Relaxed structures from a DFT study of Al substituting for Cu at the Σ5 (310)[001] symmetric tilt grain boundary in θ-CuAl2

They can include metastable forms and reference structures, such as a clean host or a free molecule. Learned potentials proposed many of the starting structures, and made any amorphous part.

A periodic cell (113 Al and 55 Cu atoms), relaxed in r2SCAN with the first 28 atoms held:
168
Lattice="9.5995 0 0 -2.3999 9.4891 0 0 0 26.7024" pbc="T T T"
Cu 1.197 1.057 0
Cu 3.603 1.057 0
Cu 5.996 1.057 0
Cu 8.403 1.057 0
Al 0 3.394 0
Al 4.8 3.394 0
Al 2.4 5.23 0
Al 7.2 5.23 0
Al 0 6.384 0
Al 4.8 6.384 0
Al 2.4 8.301 0
Al 7.2 8.301 0
Al 0 8.804 1.514
Al 4.8 8.804 1.514
Al 2.4 2.554 1.641
Al 7.2 2.554 1.641
Cu -1.173 4.744 1.987
Cu 1.174 4.744 1.987
Cu 3.627 4.744 1.987
Cu 5.973 4.744 1.987
Cu -1.173 4.744 24.716
Cu 1.174 4.744 24.716
Cu 3.627 4.744 24.716
Cu 5.973 4.744 24.716
Al 2.4 2.554 25.062
Al 7.2 2.554 25.062
Al 0 8.804 25.188
Al 4.8 8.804 25.188
Al -0.002 0.733 2.241
Al 4.798 0.735 2.24
Al 2.395 6.948 2.27
Al 7.195 6.948 2.272
Al -0.011 3.116 3.516
Al 4.791 3.118 3.519
Al -0.007 6.307 3.61
Al 4.794 6.307 3.613
Cu -1.206 8.565 3.785
Cu 1.185 8.571 3.78
Cu 3.595 8.567 3.78
Cu 5.986 8.569 3.782
Al 2.39 1.311 4.077
Al 7.192 1.312 4.074
Al 2.392 4.495 4.211
Al 7.192 4.495 4.212
Al 2.371 6.941 5.353
Al 7.172 6.939 5.365
Al -0.014 0.598 5.46
Al 4.786 0.597 5.456
Cu 1.183 2.833 5.727
Cu 3.582 2.829 5.736
Cu 5.985 2.831 5.73
Cu 8.38 2.831 5.734
Al -0.038 5.074 5.989
Al 4.774 5.075 5.988
Al -0.03 8.299 6.038
Al 4.777 8.3 6.037
Al 2.371 1.201 7.296
Al 7.183 1.202 7.295
Al 2.365 4.421 7.33
Al 7.17 4.409 7.347
Cu -1.245 6.662 7.602
Cu 1.147 6.664 7.567
Cu 3.562 6.664 7.58
Cu 5.963 6.668 7.596
Al 2.362 8.894 7.871
Al 7.165 8.901 7.88
Al 4.778 2.539 7.965
Al -0.028 2.552 7.966
Al -0.057 4.993 9.108
Al 4.779 4.996 9.066
Al 4.762 8.192 9.231
Al -0.053 8.178 9.252
Cu 5.983 0.915 9.546
Cu 1.166 0.915 9.572
Cu 3.561 0.907 9.561
Cu 8.37 0.934 9.565
Al 2.337 3.142 9.671
Al 7.16 3.197 9.737
Al 2.315 6.455 9.742
Al 7.148 6.367 9.828
Al 4.799 2.46 11.06
Al -0.034 2.558 11.108
Al 2.385 8.764 11.12
Al 7.193 8.758 11.113
Cu 1.191 4.789 11.29
Cu 5.934 4.749 11.392
Cu 8.317 4.747 11.366
Al 3.502 4.765 11.443
Al -0.03 6.966 11.702
Al 4.882 7.048 11.688
Al 7.199 0.68 11.841
Al 2.382 0.726 11.861
Al 0.03 4.459 13.339
Al 0.009 1.173 13.364
Al 4.802 1.165 13.4
Al 7.378 3.074 13.379
Al 4.87 3.912 13.425
Al 7.158 6.09 13.365
Cu -1.215 8.43 13.363
Cu 3.593 8.43 13.364
Cu 6.003 8.435 13.385
Cu 1.184 8.457 13.36
Al 2.356 6.178 13.503
Al 2.318 3.074 13.584
Al 2.382 0.632 14.918
Al 7.208 0.664 14.9
Al -0.036 6.949 15.019
Al 4.804 6.93 15.018
Cu 3.576 4.735 15.32
Cu 8.356 4.732 15.349
Cu 1.212 4.743 15.379
Cu 6.013 4.742 15.352
Al -0.02 2.537 15.62
Al 2.39 8.738 15.623
Al 7.184 8.748 15.626
Al 4.782 2.52 15.723
Al 2.394 6.357 16.89
Al 7.187 6.359 16.891
Al 2.38 3.169 16.982
Al 7.191 3.178 16.994
Cu 1.186 0.914 17.165
Cu 3.579 0.897 17.178
Cu 5.996 0.905 17.165
Cu 8.385 0.919 17.167
Al -0.013 8.165 17.458
Al 4.792 8.171 17.452
Al -0.016 4.984 17.588
Al 4.787 4.979 17.579
Al -0.005 2.547 18.745
Al 4.795 2.539 18.749
Al 2.391 8.873 18.841
Al 7.184 8.878 18.835
Cu -1.21 6.646 19.105
Cu 1.189 6.642 19.105
Cu 3.592 6.642 19.098
Cu 5.988 6.642 19.103
Al 2.389 1.186 19.427
Al 7.196 1.189 19.424
Al 2.393 4.399 19.362
Al 7.197 4.403 19.371
Al -0.006 5.067 20.713
Al 4.792 5.067 20.712
Al -0.003 8.275 20.662
Al 4.795 8.277 20.659
Cu 1.2 2.824 20.979
Cu 3.598 2.822 20.974
Cu 6 2.824 20.979
Cu 8.398 2.823 20.978
Al 0.001 0.59 21.247
Al 4.803 0.59 21.247
Al 2.395 6.927 21.335
Al 7.193 6.93 21.335
Al 2.403 4.492 22.491
Al 7.202 4.491 22.491
Al 2.4 1.3 22.63
Al 7.2 1.301 22.632
Cu -1.194 8.559 22.918
Cu 1.198 8.559 22.922
Cu 3.606 8.558 22.917
Cu 5.997 8.559 22.921
Al 0.003 6.301 23.087
Al 4.801 6.3 23.085
Al 0.001 3.115 23.19
Al 4.8 3.115 23.19
Al 2.402 6.944 24.432
Al 7.202 6.944 24.432
Al 0.002 0.726 24.459
Al 4.804 0.726 24.459

A periodic cell (113 Al and 55 Cu atoms), relaxed in r2SCAN with the first 28 atoms held:
168
Lattice="9.5995 0 0 -2.3999 9.4891 0 0 0 26.7024" pbc="T T T"
Cu 1.197 1.057 0
Cu 3.603 1.057 0
Cu 5.996 1.057 0
Cu 8.403 1.057 0
Al 0 3.394 0
Al 4.8 3.394 0
Al 2.4 5.23 0
Al 7.2 5.23 0
Al 0 6.384 0
Al 4.8 6.384 0
Al 2.4 8.301 0
Al 7.2 8.301 0
Al 0 8.804 1.514
Al 4.8 8.804 1.514
Al 2.4 2.554 1.641
Al 7.2 2.554 1.641
Cu -1.173 4.744 1.987
Cu 1.174 4.744 1.987
Cu 3.627 4.744 1.987
Cu 5.973 4.744 1.987
Cu -1.173 4.744 24.716
Cu 1.174 4.744 24.716
Cu 3.627 4.744 24.716
Cu 5.973 4.744 24.716
Al 2.4 2.554 25.062
Al 7.2 2.554 25.062
Al 0 8.804 25.188
Al 4.8 8.804 25.188
Al 0 0.728 2.242
Al 4.8 0.729 2.242
Al 2.399 6.947 2.272
Al 7.197 6.946 2.272
Al -0.005 3.115 3.512
Al 4.796 3.115 3.513
Al -0.003 6.303 3.615
Al 4.796 6.303 3.615
Cu -1.2 8.561 3.785
Cu 1.192 8.563 3.786
Cu 3.601 8.561 3.784
Cu 5.992 8.562 3.788
Al 2.399 1.305 4.073
Al 7.197 1.305 4.073
Al 2.398 4.497 4.212
Al 7.197 4.497 4.212
Al 2.384 6.934 5.371
Al 7.187 6.933 5.373
Al -0.005 0.593 5.458
Al 4.794 0.593 5.456
Cu 1.194 2.83 5.721
Cu 3.591 2.827 5.727
Cu 5.993 2.83 5.725
Cu 8.391 2.828 5.725
Al -0.016 5.074 5.993
Al 4.784 5.072 5.994
Al -0.015 8.281 6.044
Al 4.785 8.282 6.044
Al 2.386 1.196 7.281
Al 7.181 1.196 7.279
Al 2.383 4.408 7.333
Al 7.182 4.406 7.337
Cu 1.173 6.65 7.609
Cu 3.574 6.65 7.601
Cu 5.975 6.647 7.605
Cu -1.222 6.65 7.61
Al 2.371 8.886 7.87
Al 7.184 8.886 7.87
Al 4.784 2.548 7.959
Al -0.013 2.554 7.952
Al -0.039 4.983 9.128
Al 4.761 4.984 9.123
Al 4.773 8.196 9.218
Al -0.023 8.172 9.263
Cu 1.19 0.936 9.533
Cu 3.573 0.917 9.548
Cu 5.972 0.919 9.54
Cu 8.369 0.927 9.536
Al 2.367 3.18 9.711
Al 7.16 3.183 9.719
Al 2.357 6.351 9.816
Al 7.163 6.362 9.824
Al -0.031 2.539 11.039
Al 7.219 8.778 11.016
Al 4.766 2.521 11.086
Al 2.368 8.744 11.097
Cu 1.174 4.738 11.362
Cu 3.512 4.686 11.359
Cu 5.979 4.743 11.354
Cu 8.333 4.73 11.361
Al 4.628 6.881 11.576
Al -0.042 6.933 11.703
Al 2.38 0.672 11.826
Al 7.153 0.76 11.795
Al 4.768 1.158 13.354
Al 0.015 1.251 13.355
Al 2.394 3.09 13.36
Al 7.118 3.088 13.357
Al -0.04 4.182 13.354
Al 4.755 4.328 13.354
Al 7.22 5.97 13.351
Al 2.328 6.078 13.35
Cu -1.271 8.425 13.354
Cu 1.162 8.414 13.353
Cu 3.583 8.409 13.353
Al 5.956 8.356 13.353
Al 2.379 0.67 14.882
Al 7.153 0.757 14.912
Al -0.047 6.932 15.004
Al 4.621 6.879 15.13
Cu 1.171 4.739 15.346
Cu 3.508 4.686 15.347
Cu 8.33 4.731 15.346
Cu 5.976 4.745 15.353
Al 4.765 2.522 15.62
Al 2.365 8.746 15.61
Al -0.033 2.541 15.668
Al 7.216 8.783 15.691
Al 2.353 6.35 16.891
Al 7.16 6.363 16.882
Al 2.364 3.179 16.997
Al 7.155 3.183 16.989
Cu 1.188 0.936 17.172
Cu 3.572 0.919 17.16
Cu 5.97 0.918 17.164
Cu 8.368 0.929 17.173
Al -0.02 8.175 17.444
Al 4.777 8.198 17.488
Al -0.041 4.985 17.58
Al 4.759 4.984 17.584
Al 4.785 2.55 18.745
Al -0.013 2.557 18.753
Al 2.368 8.886 18.837
Al 7.181 8.886 18.838
Cu 1.173 6.65 19.098
Cu 5.975 6.647 19.101
Cu -1.222 6.653 19.096
Cu 3.574 6.652 19.105
Al 2.385 1.196 19.425
Al 7.18 1.195 19.427
Al 2.384 4.409 19.371
Al 7.184 4.407 19.367
Al -0.018 5.073 20.711
Al 4.782 5.072 20.711
Al -0.013 8.283 20.66
Al 4.786 8.282 20.66
Cu 1.194 2.831 20.982
Cu 3.592 2.826 20.977
Cu 5.993 2.831 20.979
Cu 8.39 2.827 20.979
Al -0.002 0.594 21.245
Al 4.796 0.594 21.247
Al 2.383 6.933 21.335
Al 7.186 6.933 21.332
Al 2.398 4.496 22.491
Al 7.198 4.497 22.49
Al 2.395 1.303 22.63
Al 7.194 1.303 22.63
Cu -1.198 8.56 22.917
Cu 1.193 8.563 22.92
Cu 3.602 8.56 22.918
Cu 5.993 8.562 22.918
Al 0.001 6.304 23.086
Al 4.799 6.303 23.087
Al -0.003 3.116 23.191
Al 4.797 3.117 23.189
Al 2.398 6.946 24.432
Al 7.197 6.946 24.432
Al 0.001 0.725 24.46
Al 4.803 0.726 24.46

A periodic cell (113 Al and 55 Cu atoms), relaxed in r2SCAN with the first 28 atoms held:
168
Lattice="9.5995 0 0 -2.3999 9.4891 0 0 0 26.7024" pbc="T T T"
Cu 1.197 1.057 0
Cu 3.603 1.057 0
Cu 5.996 1.057 0
Cu 8.403 1.057 0
Al 0 3.394 0
Al 4.8 3.394 0
Al 2.4 5.23 0
Al 7.2 5.23 0
Al 0 6.384 0
Al 4.8 6.384 0
Al 2.4 8.301 0
Al 7.2 8.301 0
Al 0 8.804 1.514
Al 4.8 8.804 1.514
Al 2.4 2.554 1.641
Al 7.2 2.554 1.641
Cu -1.173 4.744 1.987
Cu 1.174 4.744 1.987
Cu 3.627 4.744 1.987
Cu 5.973 4.744 1.987
Cu -1.173 4.744 24.716
Cu 1.174 4.744 24.716
Cu 3.627 4.744 24.716
Cu 5.973 4.744 24.716
Al 2.4 2.554 25.062
Al 7.2 2.554 25.062
Al 0 8.804 25.188
Al 4.8 8.804 25.188
Al -0.002 0.73 2.242
Al 4.801 0.732 2.241
Al 2.402 6.949 2.27
Al 7.201 6.945 2.27
Al -0.007 3.112 3.509
Al 4.803 3.115 3.516
Al -0.004 6.309 3.604
Al 4.801 6.305 3.611
Cu -1.197 8.56 3.781
Cu 1.196 8.569 3.783
Cu 3.604 8.565 3.786
Cu 5.996 8.562 3.782
Al 2.404 1.306 4.072
Al 7.205 1.306 4.071
Al 2.398 4.494 4.202
Al 7.199 4.491 4.209
Al 2.392 6.942 5.359
Al 7.19 6.932 5.371
Al 0 0.592 5.453
Al 4.801 0.592 5.465
Cu 1.196 2.826 5.708
Cu 3.604 2.83 5.732
Cu 6.003 2.825 5.73
Cu 8.394 2.826 5.736
Al -0.031 5.08 5.978
Al 4.815 5.08 5.99
Al -0.01 8.291 6.037
Al 4.804 8.283 6.042
Al 2.384 4.489 7.201
Al 2.395 1.2 7.28
Al 7.195 1.182 7.29
Al 7.188 4.404 7.352
Cu -1.211 6.648 7.606
Cu 5.992 6.643 7.609
Cu 1.184 6.677 7.581
Cu 3.601 6.66 7.594
Al 2.401 8.881 7.89
Al 7.176 8.875 7.867
Al -0.006 2.549 7.953
Al 4.811 2.553 7.968
Al -0.013 4.998 9.121
Al 4.792 5.017 9.188
Al 4.785 8.137 9.287
Al -0.018 8.157 9.254
Cu 1.176 0.894 9.518
Al 2.389 3.265 9.498
Cu 3.578 0.939 9.554
Cu 5.99 0.897 9.564
Cu 8.368 0.908 9.551
Al 7.199 3.211 9.717
Al 2.409 6.338 9.787
Al 7.19 6.327 9.838
Al -0.056 2.54 10.985
Al 4.886 2.591 10.992
Al 2.431 8.697 11.089
Al 7.065 8.695 11.076
Cu 1.274 4.782 11.278
Cu 5.981 4.745 11.394
Cu 8.367 4.705 11.423
Al 2.342 0.224 11.684
Al 4.696 6.836 11.749
Al -0.016 6.866 11.683
Al 7.143 0.748 11.878
Al 2.477 2.821 12.036
Al 4.482 4.302 13.211
Al 0.108 1.16 13.336
Al 4.594 1.173 13.324
Al 7.081 3.203 13.329
Al 0.167 4.011 13.326
Al 7.126 6.092 13.322
Cu -1.281 8.331 13.349
Cu 3.55 8.438 13.348
Cu 5.937 8.46 13.336
Al 2.304 6.052 13.369
Cu 1.173 8.335 13.366
Al 2.395 2.817 14.529
Al 7.156 0.74 14.817
Al 2.35 0.257 15.019
Al -0.076 6.886 15.027
Al 4.78 6.951 14.985
Cu 5.966 4.736 15.239
Cu 8.324 4.704 15.244
Cu 1.156 4.776 15.428
Cu 3.551 4.805 15.418
Al 4.846 2.551 15.63
Al 2.429 8.729 15.614
Al 7.07 8.721 15.621
Al -0.098 2.533 15.685
Al 7.159 6.326 16.854
Al 2.356 6.39 16.93
Al 7.153 3.223 16.97
Cu 5.971 0.933 17.133
Cu 1.162 0.912 17.173
Cu 3.567 0.931 17.168
Cu 8.35 0.924 17.152
Al 2.361 3.231 17.166
Al -0.029 8.171 17.456
Al 4.765 8.183 17.455
Al -0.064 4.991 17.594
Al 4.783 5.004 17.581
Al 4.785 2.555 18.742
Al -0.034 2.543 18.755
Al 2.371 8.894 18.827
Al 7.155 8.884 18.831
Cu -1.234 6.655 19.086
Cu 1.162 6.668 19.128
Cu 3.575 6.672 19.119
Cu 5.97 6.651 19.091
Al 2.377 1.194 19.431
Al 7.17 1.195 19.411
Al 7.176 4.408 19.355
Al 2.377 4.47 19.468
Al -0.045 5.079 20.72
Al 4.794 5.081 20.715
Al -0.022 8.288 20.668
Al 4.787 8.295 20.658
Cu 1.184 2.831 20.987
Cu 3.588 2.829 20.98
Cu 5.988 2.833 20.974
Cu 8.381 2.827 20.973
Al -0.007 0.593 21.242
Al 4.791 0.598 21.247
Al 2.381 6.94 21.348
Al 7.179 6.932 21.33
Al 2.395 4.495 22.499
Al 7.196 4.496 22.493
Al 2.389 1.304 22.63
Al 7.193 1.306 22.629
Cu -1.202 8.56 22.918
Cu 1.192 8.567 22.926
Cu 3.6 8.565 22.917
Cu 5.99 8.564 22.919
Al -0.003 6.307 23.093
Al 4.801 6.306 23.092
Al -0.01 3.118 23.192
Al 4.795 3.116 23.19
Al 2.399 6.947 24.433
Al 7.196 6.947 24.433
Al 0 0.727 24.46
Al 4.801 0.73 24.463

A periodic cell (112 Al and 56 Cu atoms), relaxed in r2SCAN with the first 28 atoms held:
168
Lattice="9.5995 0 0 -2.3999 9.4891 0 0 0 26.7024" pbc="T T T"
Cu 1.197 1.057 0
Cu 3.603 1.057 0
Cu 5.996 1.057 0
Cu 8.403 1.057 0
Al 0 3.394 0
Al 4.8 3.394 0
Al 2.4 5.23 0
Al 7.2 5.23 0
Al 0 6.384 0
Al 4.8 6.384 0
Al 2.4 8.301 0
Al 7.2 8.301 0
Al 0 8.804 1.514
Al 4.8 8.804 1.514
Al 2.4 2.554 1.641
Al 7.2 2.554 1.641
Cu -1.173 4.744 1.987
Cu 1.174 4.744 1.987
Cu 3.627 4.744 1.987
Cu 5.973 4.744 1.987
Cu -1.173 4.744 24.716
Cu 1.174 4.744 24.716
Cu 3.627 4.744 24.716
Cu 5.973 4.744 24.716
Al 2.4 2.554 25.062
Al 7.2 2.554 25.062
Al 0 8.804 25.188
Al 4.8 8.804 25.188
Al 0.003 0.735 2.244
Al 4.804 0.736 2.244
Al 2.407 6.955 2.274
Al 7.208 6.951 2.275
Al 0.006 3.119 3.52
Al 4.816 3.122 3.525
Al 0.003 6.313 3.61
Al 4.806 6.312 3.613
Cu -1.183 8.572 3.789
Cu 1.207 8.576 3.795
Cu 3.616 8.576 3.79
Cu 6.008 8.568 3.789
Al 2.423 1.318 4.08
Al 7.223 1.317 4.082
Al 2.411 4.507 4.208
Al 7.213 4.504 4.218
Al 7.216 6.949 5.382
Al 2.411 6.953 5.371
Al 0.018 0.606 5.462
Al 4.818 0.602 5.478
Cu 1.221 2.838 5.72
Cu 3.628 2.844 5.738
Cu 6.029 2.836 5.744
Cu 8.421 2.844 5.75
Al 0.001 5.101 5.994
Al 4.842 5.093 5.997
Al 4.826 8.304 6.048
Al 0.014 8.318 6.058
Al 2.411 4.503 7.212
Al 2.432 1.23 7.312
Al 7.234 1.202 7.311
Al 7.222 4.419 7.367
Cu -1.175 6.67 7.622
Cu 1.216 6.701 7.613
Cu 3.631 6.68 7.597
Cu 6.024 6.661 7.614
Al 2.421 8.908 7.916
Al 7.208 8.894 7.886
Al 0.039 2.575 7.977
Al 4.838 2.563 7.981
Al 0.048 5.019 9.169
Al 4.834 5.038 9.178
Al 0.017 8.164 9.297
Al 4.817 8.162 9.286
Cu 1.212 0.901 9.541
Al 2.435 3.33 9.531
Cu 6.026 0.903 9.567
Cu 8.411 0.94 9.584
Cu 3.6 0.978 9.624
Al 7.279 3.215 9.725
Al 2.447 6.322 9.812
Al 7.227 6.35 9.842
Al 4.949 2.639 10.949
Al 0.079 2.551 11.048
Al 2.423 8.687 11.092
Al 7.044 8.702 11.098
Cu 1.384 4.745 11.392
Cu 8.397 4.717 11.386
Cu 6.008 4.778 11.391
Al 2.298 0.214 11.73
Al 0.029 6.843 11.719
Al 4.668 6.854 11.742
Cu 2.667 2.6 11.8
Al 7.116 0.757 11.889
Al 4.317 4.322 13.027
Al 4.502 1.191 13.254
Al 6.941 3.184 13.317
Al 0.008 4.051 13.329
Al 7.118 6.079 13.326
Cu 5.894 8.439 13.347
Al 0.005 1.14 13.352
Al 2.263 6.114 13.432
Cu -1.318 8.325 13.371
Cu 1.128 8.351 13.405
Cu 3.509 8.46 13.355
Al 2.297 2.876 14.156
Al 7.105 0.724 14.833
Al 2.308 0.375 15.011
Al -0.128 6.877 15.041
Al 4.727 6.923 14.978
Cu 5.898 4.696 15.178
Cu 3.498 4.747 15.321
Cu 8.261 4.676 15.271
Cu 1.106 4.73 15.383
Al 4.734 2.496 15.563
Al 2.369 8.727 15.613
Al 7.052 8.709 15.624
Al -0.092 2.499 15.671
Al 7.111 6.297 16.837
Al 7.084 3.186 16.934
Al 2.322 6.347 16.881
Al 2.333 3.159 17.019
Cu 5.931 0.915 17.122
Cu 8.314 0.908 17.149
Cu 1.125 0.879 17.192
Cu 3.534 0.898 17.184
Al 4.728 8.16 17.433
Al 4.727 4.971 17.517
Al -0.058 8.148 17.453
Al -0.098 4.959 17.57
Al -0.057 2.525 18.745
Al 4.752 2.546 18.723
Al 2.343 8.864 18.824
Al 7.12 8.854 18.828
Cu -1.264 6.628 19.078
Cu 1.137 6.625 19.102
Cu 3.542 6.632 19.086
Cu 5.936 6.617 19.063
Al 7.152 4.38 19.337
Al 2.352 1.171 19.432
Al 7.137 1.179 19.404
Al 2.353 4.403 19.375
Al 4.762 8.266 20.64
Al -0.059 5.059 20.706
Al 4.758 5.064 20.697
Al -0.039 8.258 20.657
Cu 1.167 2.82 20.975
Cu 3.568 2.816 20.966
Cu 5.967 2.822 20.965
Cu 8.363 2.809 20.969
Al -0.021 0.577 21.236
Al 4.777 0.582 21.237
Al 2.363 6.922 21.327
Al 7.157 6.918 21.317
Al 2.386 4.484 22.49
Al 7.186 4.485 22.487
Al 2.376 1.295 22.624
Al 7.176 1.297 22.627
Cu -1.211 8.549 22.913
Cu 1.183 8.558 22.92
Cu 3.59 8.552 22.908
Cu 5.98 8.555 22.91
Al -0.007 6.297 23.083
Al 4.795 6.294 23.079
Al -0.017 3.113 23.187
Al 4.783 3.114 23.183
Al 2.393 6.944 24.43
Al 7.19 6.945 24.43
Al -0.003 0.721 24.456
Al 4.8 0.724 24.457

A periodic cell (112 Al and 56 Cu atoms), relaxed in r2SCAN with the first 28 atoms held:
168
Lattice="9.5995 0 0 -2.3999 9.4891 0 0 0 26.7024" pbc="T T T"
Cu 1.197 1.057 0
Cu 3.603 1.057 0
Cu 5.996 1.057 0
Cu 8.403 1.057 0
Al 0 3.394 0
Al 4.8 3.394 0
Al 2.4 5.23 0
Al 7.2 5.23 0
Al 0 6.384 0
Al 4.8 6.384 0
Al 2.4 8.301 0
Al 7.2 8.301 0
Al 0 8.804 1.514
Al 4.8 8.804 1.514
Al 2.4 2.554 1.641
Al 7.2 2.554 1.641
Cu -1.173 4.744 1.987
Cu 1.174 4.744 1.987
Cu 3.627 4.744 1.987
Cu 5.973 4.744 1.987
Cu -1.173 4.744 24.716
Cu 1.174 4.744 24.716
Cu 3.627 4.744 24.716
Cu 5.973 4.744 24.716
Al 2.4 2.554 25.062
Al 7.2 2.554 25.062
Al 0 8.804 25.188
Al 4.8 8.804 25.188
Al 0 0.73 2.245
Al 4.8 0.73 2.245
Al 2.399 6.948 2.275
Al 7.199 6.948 2.275
Al -0.004 3.116 3.52
Al 4.795 3.115 3.52
Al -0.003 6.302 3.619
Al 4.797 6.302 3.62
Cu -1.199 8.562 3.79
Cu 1.192 8.563 3.791
Cu 3.601 8.562 3.79
Cu 5.992 8.563 3.791
Al 2.398 1.308 4.079
Al 7.198 1.308 4.079
Al 2.398 4.496 4.217
Al 7.197 4.496 4.217
Al 2.386 6.934 5.381
Al 7.186 6.934 5.381
Al -0.006 0.594 5.465
Al 4.794 0.593 5.466
Cu 1.193 2.83 5.735
Cu 3.591 2.828 5.737
Cu 5.993 2.83 5.735
Cu 8.39 2.828 5.737
Al -0.015 5.076 6.004
Al 4.785 5.075 6.004
Al -0.013 8.285 6.054
Al 4.786 8.285 6.054
Al 2.382 1.197 7.299
Al 7.182 1.197 7.299
Al 2.384 4.407 7.35
Al 7.183 4.407 7.35
Cu -1.221 6.655 7.617
Cu 1.176 6.652 7.619
Cu 3.578 6.654 7.617
Cu 5.976 6.652 7.619
Al 2.375 8.889 7.888
Al 7.175 8.889 7.888
Al -0.017 2.549 7.973
Al 4.783 2.549 7.973
Al -0.029 4.987 9.137
Al 4.771 4.987 9.137
Al -0.029 8.174 9.277
Al 4.771 8.174 9.276
Cu 1.177 0.92 9.562
Cu 3.568 0.921 9.562
Cu 5.977 0.92 9.562
Cu 8.367 0.921 9.562
Al 2.371 3.181 9.734
Al 7.171 3.181 9.734
Al 2.373 6.367 9.834
Al 7.173 6.367 9.834
Al -0.03 2.534 11.079
Al 4.769 2.534 11.079
Al 2.368 8.754 11.108
Al 7.168 8.754 11.108
Cu 1.195 4.74 11.367
Cu 3.541 4.737 11.366
Cu 5.995 4.74 11.367
Cu 8.341 4.737 11.366
Al -0.031 6.93 11.717
Al 4.769 6.93 11.717
Al 2.37 0.681 11.837
Al 7.17 0.681 11.838
Al -0.032 1.181 13.355
Al 4.768 1.181 13.354
Al 2.367 3.101 13.358
Al 7.165 3.101 13.357
Al -0.034 4.25 13.354
Al 4.766 4.252 13.354
Al 2.364 6.094 13.352
Al 7.164 6.094 13.352
Cu -1.237 8.427 13.353
Cu 1.17 8.429 13.352
Cu 3.563 8.427 13.353
Cu 5.969 8.429 13.353
Al 2.368 0.678 14.869
Al 7.167 0.678 14.87
Al -0.034 6.929 14.989
Al 4.766 6.93 14.989
Cu 1.192 4.74 15.34
Cu 3.537 4.739 15.34
Cu 5.992 4.741 15.34
Cu 8.337 4.739 15.34
Al -0.033 2.536 15.629
Al 4.767 2.536 15.628
Al 2.365 8.756 15.599
Al 7.164 8.756 15.599
Al 2.369 6.366 16.874
Al 7.169 6.366 16.874
Al 2.366 3.181 16.974
Al 7.165 3.181 16.974
Cu 1.173 0.919 17.142
Cu 3.564 0.921 17.145
Cu 5.973 0.919 17.142
Cu 8.364 0.921 17.145
Al -0.027 8.175 17.43
Al 4.772 8.175 17.43
Al -0.032 4.987 17.57
Al 4.767 4.987 17.57
Al -0.019 2.549 18.731
Al 4.781 2.549 18.731
Al 2.37 8.889 18.819
Al 7.17 8.889 18.818
Cu -1.223 6.656 19.088
Cu 1.174 6.651 19.087
Cu 3.576 6.656 19.089
Cu 5.974 6.651 19.087
Al 2.379 1.196 19.406
Al 7.179 1.196 19.406
Al 2.385 4.408 19.355
Al 7.184 4.408 19.355
Al -0.019 5.074 20.701
Al 4.781 5.075 20.701
Al -0.013 8.286 20.65
Al 4.786 8.286 20.65
Cu 1.192 2.831 20.968
Cu 3.589 2.827 20.967
Cu 5.992 2.831 20.968
Cu 8.389 2.826 20.967
Al -0.004 0.594 21.238
Al 4.795 0.594 21.238
Al 2.385 6.933 21.325
Al 7.184 6.933 21.325
Al 2.398 4.496 22.486
Al 7.197 4.496 22.486
Al 2.393 1.306 22.624
Al 7.193 1.306 22.624
Cu -1.198 8.561 22.912
Cu 1.193 8.563 22.915
Cu 3.602 8.561 22.912
Cu 5.993 8.563 22.914
Al 0 6.302 23.082
Al 4.8 6.302 23.082
Al -0.004 3.118 23.182
Al 4.796 3.118 23.182
Al 2.399 6.947 24.429
Al 7.198 6.947 24.429
Al 0.002 0.727 24.456
Al 4.802 0.727 24.457
